Relaxed structures from a DFT study of N2O adsorbed on Si0.5Ge0.5(100), with OH on each dimer's Si and H on its Ge, on alternate sides of the row

They can include metastable forms and reference structures, such as a clean host or a free molecule. Learned potentials proposed many of the starting structures, and made any amorphous part.

A slab (Ge28H24N2O5Si28), relaxed in r2SCAN+rVV10 with the first 32 atoms held:
87
Lattice="11.0667 0 0 0 11.0667 0 0 0 28" pbc="T T F"
H 3.598 0.842 5.015
H 9.121 0.841 5.006
H 4.704 1.916 5.021
H 10.257 1.954 5.036
H 0.807 3.582 5.037
H 6.372 3.599 5.017
H 1.93 4.685 5.029
H 7.483 4.721 5.046
H 9.133 6.326 5.044
H 3.584 6.371 5
H 4.724 7.489 5.036
H 10.237 7.505 5.044
H 0.831 9.102 5.049
H 6.342 9.119 5.042
H 1.928 10.234 5.017
H 7.467 10.225 5.018
Ge 2.767 0 5.959
Ge 8.3 0 5.959
Si 0 2.767 5.959
Ge 5.533 2.767 5.959
Ge 2.767 5.533 5.959
Si 8.3 5.533 5.959
Si 0 8.3 5.959
Si 5.533 8.3 5.959
Si 1.383 1.383 7.343
Ge 6.917 1.383 7.343
Si 4.15 4.15 7.343
Ge 9.683 4.15 7.343
Si 1.383 6.917 7.343
Si 6.917 6.917 7.343
Ge 4.15 9.683 7.343
Ge 9.683 9.683 7.343
Si 2.722 2.807 8.674
Si 0.045 5.517 8.704
Ge 5.537 5.533 8.72
Ge 2.756 8.276 8.742
Si 8.256 8.303 8.689
Si 5.547 11.048 8.715
Ge 0.004 0.041 8.761
Ge 8.333 2.74 8.786
Ge 4.114 1.385 9.986
Ge 9.659 6.903 9.995
Si 1.366 4.134 10.128
Si 6.937 4.164 10.062
Si 1.402 9.696 10.062
Si 9.718 1.395 10.221
Ge 4.167 6.918 10.219
Ge 6.902 9.663 10.167
Ge 5.528 2.784 11.363
Si 8.277 5.542 11.373
Ge 11.051 8.326 11.373
Si 2.776 11.05 11.367
Si 0.037 2.766 11.564
Ge 2.73 5.494 11.607
Si 5.54 8.3 11.646
Ge 8.339 11.056 11.621
Si 1.45 1.293 12.808
Ge 6.83 1.43 12.909
Ge 9.64 4.223 12.852
Si 6.98 6.836 12.867
Ge 1.291 6.98 12.928
Si 9.765 9.613 12.915
Si 4.087 9.76 12.857
Ge 4.223 4.094 12.95
Si 5.002 0.46 14.103
Ge 3.255 2.183 14.121
Ge 7.782 3.301 14.146
Si 6.075 5.053 14.147
Si 10.535 6.025 14.139
Ge 8.807 7.776 14.121
Ge 2.244 8.889 14.123
Si 0.48 10.615 14.075
H 2.831 2.502 15.568
H 8.18 2.944 15.589
H 8.407 8.148 15.561
H 2.626 8.542 15.576
O 5.401 11.046 15.646
O -0.001 11.062 15.599
O 5.76 5.372 15.735
O 10.884 5.478 15.664
H 5.483 6.263 15.975
H 0.551 0.638 16.053
H 5.941 0.598 16.148
H 0.226 6.103 16.268
N 5.469 8.14 16.683
N 6.12 8.882 17.223
O 6.795 9.658 17.787

A slab (Ge28H24N2O5Si28), relaxed in r2SCAN+rVV10 with the first 32 atoms held:
87
Lattice="11.0667 0 0 0 11.0667 0 0 0 28" pbc="T T F"
H 3.598 0.842 5.015
H 9.121 0.841 5.006
H 4.704 1.916 5.021
H 10.257 1.954 5.036
H 0.807 3.582 5.037
H 6.372 3.599 5.017
H 1.93 4.685 5.029
H 7.483 4.721 5.046
H 9.133 6.326 5.044
H 3.584 6.371 5
H 4.724 7.489 5.036
H 10.237 7.505 5.044
H 0.831 9.102 5.049
H 6.342 9.119 5.042
H 1.928 10.234 5.017
H 7.467 10.225 5.018
Ge 2.767 0 5.959
Ge 8.3 0 5.959
Si 0 2.767 5.959
Ge 5.533 2.767 5.959
Ge 2.767 5.533 5.959
Si 8.3 5.533 5.959
Si 0 8.3 5.959
Si 5.533 8.3 5.959
Si 1.383 1.383 7.343
Ge 6.917 1.383 7.343
Si 4.15 4.15 7.343
Ge 9.683 4.15 7.343
Si 1.383 6.917 7.343
Si 6.917 6.917 7.343
Ge 4.15 9.683 7.343
Ge 9.683 9.683 7.343
Si 2.723 2.809 8.673
Si 0.046 5.518 8.703
Ge 5.538 5.532 8.722
Ge 2.756 8.276 8.742
Si 8.255 8.303 8.689
Si 5.546 11.048 8.716
Ge 0.003 0.04 8.761
Ge 8.333 2.738 8.785
Ge 4.114 1.388 9.986
Ge 9.66 6.903 9.993
Si 1.368 4.136 10.128
Si 6.938 4.161 10.062
Si 1.401 9.697 10.062
Si 9.716 1.393 10.221
Ge 4.17 6.921 10.22
Ge 6.898 9.661 10.167
Ge 5.53 2.781 11.368
Si 8.278 5.541 11.37
Ge 11.052 8.326 11.373
Si 2.775 11.054 11.364
Si 0.038 2.767 11.56
Ge 2.732 5.499 11.608
Ge 8.337 11.052 11.62
Si 5.537 8.302 11.652
Si 1.445 1.294 12.805
Ge 9.649 4.228 12.848
Ge 6.828 1.421 12.915
Si 6.988 6.837 12.863
Ge 1.294 6.983 12.931
Si 9.761 9.609 12.913
Si 4.081 9.769 12.856
Ge 4.223 4.095 12.953
Si 4.998 0.459 14.118
Ge 3.253 2.181 14.119
Ge 7.788 3.3 14.132
Si 6.082 5.06 14.134
Si 10.538 6.029 14.14
Ge 8.809 7.772 14.124
Ge 2.238 8.899 14.12
Si 0.472 10.617 14.07
O 5.464 8.253 15.197
H 2.828 2.507 15.568
H 8.172 2.957 15.588
H 8.41 8.137 15.564
H 2.604 8.564 15.579
O 11.057 11.065 15.595
O 5.763 5.52 15.703
O 10.882 5.478 15.666
O 5.374 11.062 15.672
H 0.566 0.61 16.063
H 5.954 0.587 16.16
H 5.678 4.806 16.34
H 0.174 6.118 16.286
N 5.54 8.273 16.372
N 5.612 8.292 17.494

A slab (Ge28H24N2O5Si28), relaxed in r2SCAN+rVV10 with the first 32 atoms held:
87
Lattice="11.0667 0 0 0 11.0667 0 0 0 28" pbc="T T F"
H 3.598 0.842 5.015
H 9.121 0.841 5.006
H 4.704 1.916 5.021
H 10.257 1.954 5.036
H 0.807 3.582 5.037
H 6.372 3.599 5.017
H 1.93 4.685 5.029
H 7.483 4.721 5.046
H 9.133 6.326 5.044
H 3.584 6.371 5
H 4.724 7.489 5.036
H 10.237 7.505 5.044
H 0.831 9.102 5.049
H 6.342 9.119 5.042
H 1.928 10.234 5.017
H 7.467 10.225 5.018
Ge 2.767 0 5.959
Ge 8.3 0 5.959
Si 0 2.767 5.959
Ge 5.533 2.767 5.959
Ge 2.767 5.533 5.959
Si 8.3 5.533 5.959
Si 0 8.3 5.959
Si 5.533 8.3 5.959
Si 1.383 1.383 7.343
Ge 6.917 1.383 7.343
Si 4.15 4.15 7.343
Ge 9.683 4.15 7.343
Si 1.383 6.917 7.343
Si 6.917 6.917 7.343
Ge 4.15 9.683 7.343
Ge 9.683 9.683 7.343
Si 2.723 2.807 8.674
Si 0.046 5.517 8.703
Ge 5.537 5.532 8.72
Ge 2.757 8.275 8.742
Si 8.257 8.303 8.689
Si 5.547 11.048 8.715
Ge 0.004 0.04 8.761
Ge 8.334 2.739 8.786
Ge 4.115 1.385 9.987
Ge 9.66 6.902 9.994
Si 1.367 4.133 10.128
Si 6.938 4.164 10.061
Si 1.403 9.696 10.062
Si 9.718 1.394 10.221
Ge 4.168 6.918 10.219
Ge 6.902 9.664 10.167
Ge 5.529 2.784 11.364
Si 8.279 5.541 11.372
Ge 11.053 8.326 11.372
Si 2.776 11.05 11.367
Si 0.038 2.765 11.564
Ge 2.732 5.494 11.607
Si 5.541 8.3 11.645
Ge 8.341 11.056 11.621
Si 1.451 1.293 12.809
Ge 6.832 1.431 12.91
Ge 9.641 4.223 12.852
Si 6.982 6.836 12.864
Ge 1.293 6.981 12.928
Si 9.767 9.611 12.914
Si 4.088 9.759 12.856
Ge 4.225 4.094 12.952
Si 5.003 0.459 14.102
Ge 3.257 2.182 14.122
Ge 7.784 3.302 14.147
Si 6.077 5.056 14.147
Si 10.538 6.024 14.138
Ge 8.81 7.774 14.119
Ge 2.247 8.889 14.123
Si 0.481 10.614 14.075
H 2.833 2.501 15.57
H 8.182 2.946 15.59
H 8.412 8.142 15.561
H 2.629 8.544 15.576
O 5.4 11.041 15.644
O -0.001 11.058 15.6
O 5.764 5.385 15.733
O 10.889 5.475 15.662
H 5.51 6.284 15.971
H 0.55 0.634 16.055
H 5.939 0.592 16.147
H 0.241 6.097 16.263
N 5.505 8.149 16.689
N 6.163 8.893 17.216
O 6.845 9.674 17.768

A slab (Ge28H24N2O5Si28), relaxed in r2SCAN+rVV10 with the first 32 atoms held:
87
Lattice="11.0667 0 0 0 11.0667 0 0 0 28" pbc="T T F"
H 3.598 0.842 5.015
H 9.121 0.841 5.006
H 4.704 1.916 5.021
H 10.257 1.954 5.036
H 0.807 3.582 5.037
H 6.372 3.599 5.017
H 1.93 4.685 5.029
H 7.483 4.721 5.046
H 9.133 6.326 5.044
H 3.584 6.371 5
H 4.724 7.489 5.036
H 10.237 7.505 5.044
H 0.831 9.102 5.049
H 6.342 9.119 5.042
H 1.928 10.234 5.017
H 7.467 10.225 5.018
Ge 2.767 0 5.959
Ge 8.3 0 5.959
Si 0 2.767 5.959
Ge 5.533 2.767 5.959
Ge 2.767 5.533 5.959
Si 8.3 5.533 5.959
Si 0 8.3 5.959
Si 5.533 8.3 5.959
Si 1.383 1.383 7.343
Ge 6.917 1.383 7.343
Si 4.15 4.15 7.343
Ge 9.683 4.15 7.343
Si 1.383 6.917 7.343
Si 6.917 6.917 7.343
Ge 4.15 9.683 7.343
Ge 9.683 9.683 7.343
Si 2.72 2.81 8.677
Si 0.038 5.52 8.714
Ge 5.54 5.526 8.723
Ge 2.766 8.267 8.739
Si 8.261 8.297 8.685
Si 5.546 11.053 8.702
Ge 11.065 0.046 8.76
Ge 8.328 2.749 8.79
Ge 4.115 1.381 9.977
Ge 9.64 6.894 10.019
Si 1.404 9.69 10.039
Si 1.366 4.138 10.14
Si 6.924 4.158 10.084
Ge 6.918 9.683 10.135
Si 9.717 1.411 10.221
Ge 4.183 6.914 10.225
Si 2.762 11.053 11.344
Ge 5.541 2.739 11.376
Si 8.232 5.549 11.419
Ge 0.008 8.315 11.357
Si 0.018 2.788 11.584
Ge 2.748 5.486 11.621
Si 5.552 8.347 11.607
Ge 8.349 11.059 11.607
Si 1.435 1.286 12.791
Si 4.076 9.762 12.815
Ge 6.829 1.376 12.936
Ge 4.191 4.002 12.943
Ge 9.599 4.237 12.896
Ge 1.297 6.967 12.929
Si 7.054 7.017 12.876
Si 9.83 9.657 12.872
Si 4.974 0.421 14.123
Ge 3.227 2.121 14.113
O 6.23 6.258 14.099
Ge 8.893 7.883 14.109
Ge 2.26 8.88 14.103
Si 0.514 10.619 14.064
Ge 7.801 3.202 14.215
Si 10.528 6.055 14.153
Si 5.885 4.705 14.456
H 8.432 8.259 15.525
H 2.814 2.483 15.555
H 8.297 2.746 15.597
H 2.669 8.548 15.552
O 0.022 11.047 15.589
O 5.281 0.053 15.707
O 10.868 5.52 15.684
H 5.566 10.223 15.908
O 5.39 4.761 16.022
H 0.58 0.604 16.062
H 0.2 6.151 16.289
H 5.215 3.927 16.464
N 5.7 8.236 16.782
N 5.713 7.463 17.554

A slab (Ge28H24N2O5Si28), relaxed in r2SCAN+rVV10 with the first 32 atoms held:
87
Lattice="11.0667 0 0 0 11.0667 0 0 0 28" pbc="T T F"
H 3.598 0.842 5.015
H 9.121 0.841 5.006
H 4.704 1.916 5.021
H 10.257 1.954 5.036
H 0.807 3.582 5.037
H 6.372 3.599 5.017
H 1.93 4.685 5.029
H 7.483 4.721 5.046
H 9.133 6.326 5.044
H 3.584 6.371 5
H 4.724 7.489 5.036
H 10.237 7.505 5.044
H 0.831 9.102 5.049
H 6.342 9.119 5.042
H 1.928 10.234 5.017
H 7.467 10.225 5.018
Ge 2.767 0 5.959
Ge 8.3 0 5.959
Si 0 2.767 5.959
Ge 5.533 2.767 5.959
Ge 2.767 5.533 5.959
Si 8.3 5.533 5.959
Si 0 8.3 5.959
Si 5.533 8.3 5.959
Si 1.383 1.383 7.343
Ge 6.917 1.383 7.343
Si 4.15 4.15 7.343
Ge 9.683 4.15 7.343
Si 1.383 6.917 7.343
Si 6.917 6.917 7.343
Ge 4.15 9.683 7.343
Ge 9.683 9.683 7.343
Si 2.721 2.811 8.678
Si 0.046 5.522 8.711
Ge 5.534 5.531 8.72
Ge 2.744 8.281 8.745
Si 8.265 8.301 8.687
Si 5.542 11.053 8.703
Ge 0.004 0.039 8.761
Ge 8.343 2.727 8.784
Ge 4.12 1.39 9.983
Si 6.945 4.154 10.044
Ge 9.677 6.923 10.012
Si 1.36 4.131 10.141
Si 1.397 9.708 10.077
Ge 6.893 9.662 10.136
Si 9.722 1.38 10.234
Ge 4.149 6.913 10.211
Si 8.295 5.521 11.344
Ge 5.534 2.791 11.362
Ge 11.042 8.373 11.426
Si 2.794 11.053 11.364
Si 0.043 2.751 11.586
Ge 2.705 5.513 11.627
Si 5.539 8.297 11.605
Ge 8.302 11.051 11.607
Si 1.528 1.325 12.818
Si 6.936 6.78 12.786
Si 4.125 9.763 12.828
Ge 6.841 1.448 12.915
Ge 4.221 4.102 12.94
Ge 9.646 4.224 12.853
Si 9.586 9.532 12.934
Ge 1.284 7.023 12.971
Si 5.046 0.439 14.111
Ge 3.332 2.191 14.121
Si 6.036 5.072 14.11
Ge 8.694 7.674 14.1
O 10.366 10.338 14.148
Ge 7.774 3.333 14.151
Si 10.515 6.029 14.151
Ge 2.368 8.867 14.18
Si 0.852 10.786 14.392
H 8.255 8.075 15.521
H 2.873 2.515 15.56
H 8.175 2.979 15.594
O 5.571 5.549 15.627
H 2.886 8.417 15.557
O 5.41 10.998 15.643
O 10.85 5.492 15.681
O 0.844 0.274 15.936
H 6.269 0.188 15.993
H 6.152 6.163 16.084
H 1.575 0.837 16.207
H 0.331 6.057 16.233
N 8.321 0.044 16.752
N 9.152 10.785 17.381
